Relaxed structures from a DFT study of amorphous Ni5Al3; melt-quenched

They can include metastable forms, forms that only their symmetry keeps from distorting, and reference structures, such as a clean host or a free molecule. Many lattices were held, and may come from another functional. Learned potentials proposed many of the starting structures, and made any amorphous part.

A cell of the glass (54 Al and 90 Ni atoms), relaxed in PBEsol with its volume free:
144
Lattice="11.9153 0 0 0 11.9153 0 0 0 11.9153" pbc="T T T"
Ni 1.43 11.14 0.043
Al 4.126 0.206 0.167
Al 6.751 0.957 0.19
Ni 0.148 1.312 0.24
Ni 10.131 7.488 0.245
Ni 6.242 10.398 0.411
Ni 2.139 8.746 0.544
Ni 10.456 3.352 0.607
Ni 5.952 5.18 0.579
Al 7.811 6.477 0.56
Ni 8.032 8.793 0.563
Al 11.592 5.543 0.652
Al 4.064 6.841 0.67
Al 8.55 11.026 0.721
Ni 1.206 3.667 0.863
Ni 3.588 4.254 0.942
Al 7.83 3.61 1.019
Ni 8.962 1.482 1.26
Ni 1.866 6.224 1.411
Al 2.617 1.933 1.583
Ni 5.104 1.952 1.632
Ni 9.55 5.325 1.647
Ni 0.17 7.759 1.798
Ni 10.642 11.664 1.76
Ni 4.552 8.913 1.911
Ni 2.853 10.669 1.872
Ni 0.477 10.013 2.045
Al 10.03 9.23 2.227
Ni 5.113 11.373 2.187
Al 11.472 2.118 2.338
Ni 6.053 7.045 2.252
Ni 1.024 0.323 2.41
Ni 8.552 7.408 2.548
Al 5.419 4.215 2.63
Al 6.856 9.355 2.622
Ni 7.462 11.878 2.704
Ni 11.797 4.431 2.847
Ni 7.496 5.203 2.859
Al 2.406 8.384 2.93
Al 2.327 4.608 3.004
Ni 3.802 6.466 2.988
Al 10.772 6.545 3.238
Ni 7.324 2.528 3.256
Al 9.463 3.703 3.344
Ni 3.141 0.547 3.532
Ni 3.836 2.856 3.502
Al 9.371 1.019 3.707
Ni 1.481 2.582 3.809
Al 5.562 0.969 3.885
Al 4.032 10.319 4.035
Ni 1.594 10.536 3.999
Ni 11.002 10.851 4.021
Ni 1.316 6.555 4.073
Ni 5.068 8.19 4.259
Al 0.03 8.676 4.257
Al 7.231 7.128 4.52
Ni 9.493 8.254 4.549
Ni 5.346 5.576 4.557
Al 8.705 10.52 4.583
Ni 11.105 2.554 4.693
Ni 6.365 10.468 4.654
Ni 9.201 5.711 4.783
Al 0.684 0.701 4.903
Al 7.318 4.361 5.055
Ni 5.493 2.957 5.206
Al 0.321 4.592 5.248
Ni 7.409 0.833 5.428
Ni 2.95 4.276 5.393
Al 3.437 6.749 5.466
Ni 2.204 8.778 5.543
Al 3.327 1.741 5.574
Ni 8.904 2.663 5.597
Ni 11.25 6.817 5.588
Ni 10.131 0.338 5.917
Ni 2.787 11.265 5.901
Ni 5.124 11.843 6.03
Ni 7.529 8.873 6.14
Al 0.423 10.462 6.185
Ni 1.201 2.627 6.359
Al 4.521 9.269 6.428
Ni 10.236 9.536 6.427
Ni 5.704 7.188 6.467
Ni 1.529 6.052 6.698
Al 4.885 4.814 6.765
Al 9.105 7.262 6.831
Ni 8.257 11.016 6.846
Al 9.33 4.552 6.975
Al 10.908 2.373 7.129
Al 6.969 2.908 7.213
Al 0.485 8.141 7.248
Ni 4.925 1.849 7.399
Ni 0.235 0.413 7.471
Ni 7.063 5.442 7.498
Ni 2.577 0.852 7.764
Al 3.037 3.253 7.792
Ni 11.106 6.079 7.796
Ni 2.992 7.817 7.769
Ni 6.351 9.994 7.819
Ni 2.082 10.156 7.899
Al 6.772 0.363 8.045
Ni 8.827 1.625 8.046
Al 4.292 11.256 8.094
Al 0.789 4.518 8.387
Ni 7.091 7.701 8.44
Ni 8.914 9.183 8.409
Al 9.922 11.406 8.414
Ni 3.1 5.45 8.603
Al 4.981 6.816 8.771
Ni 11.604 9.851 8.762
Ni 1.093 2.277 8.855
Ni 9.041 5.981 8.895
Ni 10.362 3.767 9.022
Ni 5.265 3.855 8.95
Ni 8.01 3.811 9.099
Ni 1.157 6.853 9.087
Ni 4.536 9.169 9.166
Ni 10.872 1.419 9.492
Al 4.161 1.519 9.599
Al 10.687 7.798 9.632
Al 0.916 11.849 9.677
Ni 6.64 1.956 9.775
Al 1.753 9.191 10.001
Al 6.876 5.53 10.131
Al 7.075 9.566 10.139
Ni 3.143 11.228 10.11
Ni 5.655 11.489 10.144
Ni 8.196 0.044 10.224
Ni 2.911 3.515 10.226
Ni 11.3 5.553 10.218
Ni 3.221 7.454 10.387
Ni 8.383 7.55 10.449
Al 9.001 2.361 10.716
Al 0.16 3.238 10.74
Ni 4.482 5.387 10.667
Ni 9.529 9.758 10.676
Al 2.006 5.45 11.048
Ni 2.251 1.46 11.125
Ni 9.124 4.936 11.122
Ni 5.86 7.595 11.106
Al 10.479 11.867 11.219
Ni 0.628 7.363 11.315
Al 5.205 3.175 11.402
Al 4.199 9.492 11.487
Al 11.591 9.465 11.81

A cell of the glass (54 Al and 90 Ni atoms), relaxed in PBEsol with its volume free:
144
Lattice="11.8978 0 0 0 11.8978 0 0 0 11.8978" pbc="T T T"
Al 4.498 9.333 0.238
Ni 11.441 2.622 0.308
Ni 7.725 6.061 0.383
Al 4.579 6.649 0.433
Al 9.82 4.229 0.452
Al 4.323 0.277 0.597
Ni 0.122 5.274 0.55
Al 0.572 7.716 0.554
Ni 8.532 8.424 0.599
Ni 8.564 11.068 0.599
Al 7.226 3.552 0.751
Al 3.975 4.125 0.97
Al 10.069 6.688 1.086
Ni 10.692 0.297 1.218
Ni 2.375 6.179 1.248
Ni 2.707 1.826 1.306
Ni 6.312 8.297 1.29
Al 10.511 9.727 1.3
Ni 6.244 10.781 1.395
Ni 5.389 2.387 1.535
Ni 2.535 8.698 1.48
Al 1.458 10.746 1.547
Al 7.479 0.996 1.934
Ni 9.422 2.387 1.982
Al 1.587 4.035 2.043
Ni 5.986 5.291 2.148
Al 0.442 1.577 2.203
Ni 8.669 4.791 2.394
Ni 4.002 10.466 2.373
Al 7.708 7.003 2.633
Ni 4.419 7.687 2.572
Ni 0.17 6.356 2.683
Ni 8.231 9.509 2.737
Ni 11.234 3.881 2.833
Ni 0.325 8.843 2.818
Al 5.027 0.733 3.049
Ni 9.978 7.683 3.123
Al 9.41 11.586 3.075
Ni 7.166 2.923 3.229
Ni 3.651 5.334 3.169
Ni 3.701 2.867 3.266
Ni 11.865 11.28 3.348
Al 2.497 0.292 3.459
Al 2.326 7.356 3.513
Al 5.962 9.263 3.642
Ni 6.946 11.445 3.702
Ni 10.686 1.551 3.9
Ni 2.269 9.816 3.873
Ni 1.438 2.605 4.082
Al 10.151 5.643 4.237
Ni 9.203 3.386 4.266
Ni 5.486 4.101 4.299
Al 10.325 9.538 4.302
Al 1.141 4.996 4.457
Ni 7.631 5.434 4.526
Al 5.509 6.609 4.456
Ni 8.055 7.986 4.746
Ni 4.532 11.016 4.711
Al 0.12 7.555 4.843
Al 8.294 1.051 4.972
Ni 5.911 1.487 5.041
Ni 3.986 8.492 4.979
Ni 8.387 10.299 5.215
Ni 0.435 9.941 5.332
Al 0.624 0.692 5.381
Al 3.43 1.732 5.401
Al 11.337 3.235 5.44
Al 3.524 4.55 5.487
Ni 10.35 11.807 5.724
Al 7.315 3.407 5.811
Ni 2.549 11.281 5.88
Ni 2.178 6.591 5.964
Ni 6.129 8.636 6.135
Al 6.457 11.215 6.115
Ni 10.012 7.459 6.165
Ni 9.353 4.768 6.286
Ni 11.657 5.603 6.344
Ni 1.688 3.098 6.509
Ni 5.907 5.284 6.462
Ni 9.464 2.21 6.566
Ni 5.011 3.039 6.581
Ni 2.227 8.956 6.554
Al 7.784 6.66 6.775
Ni 4.628 0.51 7.021
Al 10.395 9.811 6.951
Al 4.321 7.196 7.088
Al 4.282 9.987 7.147
Ni 6.937 1.565 7.338
Ni 8.196 9.008 7.289
Ni 0.698 10.925 7.39
Ni 8.477 11.511 7.375
Ni 11.719 1.643 7.457
Al 0.366 7.86 7.47
Al 2.107 0.931 7.716
Ni 3.953 4.951 7.834
Al 1.617 5.064 7.831
Al 10.829 3.818 7.977
Ni 8.117 3.742 8.099
Ni 6.3 10.671 8.432
Ni 3.814 2.353 8.517
Ni 9.286 5.775 8.453
Ni 10.571 11.809 8.457
Ni 2.421 7.201 8.562
Ni 10.145 7.952 8.602
Al 6.322 8.344 8.595
Al 5.84 3.69 8.741
Al 8.91 1.577 8.766
Ni 6.447 6 8.766
Ni 11.639 5.961 8.825
Ni 1.445 2.943 9.006
Ni 3.593 11.493 9.014
Al 2.048 9.542 9.069
Ni 11.502 9.79 9.159
Al 5.659 1.005 9.278
Al 9.067 10.031 9.328
Ni 4.368 9.14 9.59
Ni 1.026 11.678 9.625
Ni 4.268 6.492 9.841
Al 11.496 1.6 10.001
Al 3.549 4.173 10.023
Ni 0.47 7.811 10.005
Ni 9.723 3.349 10.119
Al 8.408 7.458 10.148
Ni 7.801 11.824 10.055
Al 7.947 4.88 10.242
Ni 7.286 2.586 10.301
Al 11.861 4.213 10.399
Al 2.681 1.371 10.548
Al 1.854 5.971 10.714
Ni 10.193 6.013 10.733
Ni 5.264 11.092 10.693
Ni 6.2 7.48 10.837
Ni 10.58 11.311 10.88
Ni 2.696 8.113 11.045
Ni 10.405 8.607 11.023
Ni 4.782 2.459 11.097
Ni 5.724 4.837 11.15
Al 7.045 9.732 11.166
Ni 2.786 10.772 11.243
Ni 0.592 9.874 11.39
Al 9.146 1.426 11.588
Ni 1.909 3.533 11.566
Ni 6.565 0.92 11.779
Ni 0.882 0.537 11.892

A cell of the glass (54 Al and 90 Ni atoms), relaxed in PBEsol with its volume free:
144
Lattice="11.9185 0 0 0 11.9185 0 0 0 11.9185" pbc="T T T"
Ni 4.659 2.365 0.041
Al 3.258 4.477 0.093
Ni 2.049 2.373 0.306
Ni 8.132 0.629 0.443
Ni 8.185 9.929 0.398
Al 8.762 5.552 0.519
Al 3.368 0.375 0.578
Ni 0.943 5.121 0.725
Al 0.594 0.38 0.823
Al 10.259 1.763 0.757
Ni 8.322 3.15 0.786
Ni 5.958 4.173 0.842
Al 1.413 8.495 0.931
Ni 4.243 8.122 0.959
Al 11.006 6.887 1.118
Ni 10.642 4.205 1.23
Ni 10.804 9.324 1.42
Ni 8.809 7.838 1.503
Ni 2.18 10.588 1.507
Ni 4.479 10.33 1.568
Ni 6.824 6.21 1.723
Al 6.504 8.584 1.726
Al 4.401 5.923 1.848
Al 6.657 11.188 1.76
Al 6.514 2.055 1.937
Al 9.577 11.305 2.125
Al 3.942 2.764 2.233
Al 0.707 2.945 2.215
Ni 2.169 6.777 2.237
Ni 4.674 0.54 2.647
Ni 2.052 0.96 2.642
Ni 2.462 4.494 2.607
Ni 7.873 4.144 2.746
Ni 8.862 1.634 2.755
Ni 11.257 1.082 2.912
Ni 9.618 5.8 2.878
Al 0.233 5.577 2.985
Al 0.573 10.74 3.023
Al 3.095 8.72 3.083
Ni 0.184 8.159 3.154
Ni 8.039 9.866 3.299
Ni 5.529 4.528 3.407
Ni 5.352 7.365 3.417
Al 10.248 3.522 3.529
Ni 6.94 0.426 3.736
Al 9.626 7.961 3.669
Ni 5.429 9.894 3.679
Ni 3.043 10.92 3.798
Ni 10.583 10.013 4.03
Al 7.36 5.985 4.092
Ni 3.61 5.929 4.198
Ni 5.273 2.288 4.321
Ni 2.74 2.747 4.279
Al 7.621 2.648 4.507
Ni 9.014 11.75 4.625
Ni 0.341 2.517 4.661
Ni 1.609 7.188 4.733
Al 6.888 8.404 4.92
Al 4.974 0.004 5.012
Ni 11.083 5.938 4.979
Al 11.286 0.057 5.088
Al 1.57 4.777 5.134
Al 1.935 0.664 5.197
Ni 3.989 8.283 5.172
Ni 9.029 4.648 5.289
Ni 1.026 10.075 5.277
Ni 9.849 2.052 5.353
Ni 6.946 10.667 5.427
Al 4.194 4.007 5.657
Ni 8.782 7.046 5.725
Al 11.326 8.248 5.745
Ni 8.974 9.452 5.727
Ni 6.581 4.342 5.775
Ni 5.596 6.56 5.794
Ni 7.44 0.921 6.131
Ni 3.852 1.618 6.228
Ni 3.237 10.789 6.223
Al 11.214 3.828 6.47
Ni 3.215 6.236 6.504
Ni 1.827 2.836 6.633
Al 2.254 8.487 6.709
Al 5.18 9.554 6.715
Ni 11.858 1.329 6.872
Ni 0.648 6.372 6.897
Al 8.398 3.076 7.007
Ni 10.884 10.478 6.968
Ni 5.885 2.423 7.061
Al 9.572 0.479 7.233
Ni 10.147 5.92 7.237
Ni 7.133 8.12 7.329
Ni 7.697 5.675 7.481
Al 1.282 11.136 7.532
Ni 5.436 11.872 7.456
Al 7.502 10.574 7.659
Al 5.314 5.083 7.764
Ni 4.603 7.54 7.914
Al 9.498 8.543 7.924
Al 2.134 4.808 7.958
Ni 0.274 8.848 8.007
Ni 3.11 0.586 8.167
Ni 3.814 3.101 8.193
Ni 7.641 1.083 8.532
Ni 10.356 2.45 8.503
Ni 3.296 9.825 8.501
Ni 2.151 7.278 8.722
Al 1.039 1.951 8.826
Ni 7.035 3.532 8.834
Ni 11.816 4.382 8.786
Al 9.28 4.651 9.028
Al 11.334 6.861 8.963
Ni 5.738 9.491 9.009
Ni 9.249 10.792 9.106
Ni 5.456 1.57 9.379
Al 6.498 6.912 9.376
Al 11.469 10.928 9.46
Ni 3.756 5.718 9.555
Ni 8.962 6.884 9.653
Ni 7.839 9.006 9.798
Al 4.488 11.314 9.851
Ni 2.226 3.705 10.037
Al 1.599 9.141 9.978
Ni 1.82 11.63 10.139
Al 9.383 1.009 10.152
Al 3.271 1.692 10.219
Al 5.123 3.957 10.223
Al 1.235 5.737 10.338
Al 4.184 8.074 10.25
Al 7.232 11.286 10.351
Ni 11.686 1.131 10.693
Ni 7.353 4.992 10.708
Ni 9.653 3.28 10.82
Ni 10.762 5.541 10.949
Al 7.045 2.32 10.968
Al 0.073 3.424 11.149
Ni 0.113 7.688 11.08
Al 9.893 8.752 11.06
Ni 3.259 9.962 11.412
Ni 5.261 6.181 11.506
Ni 5.774 9.646 11.516
Ni 7.363 7.479 11.558
Ni 0.402 10.218 11.628
Ni 10.172 11.22 11.62
Ni 2.72 6.809 11.679
Ni 5.639 0.263 11.808
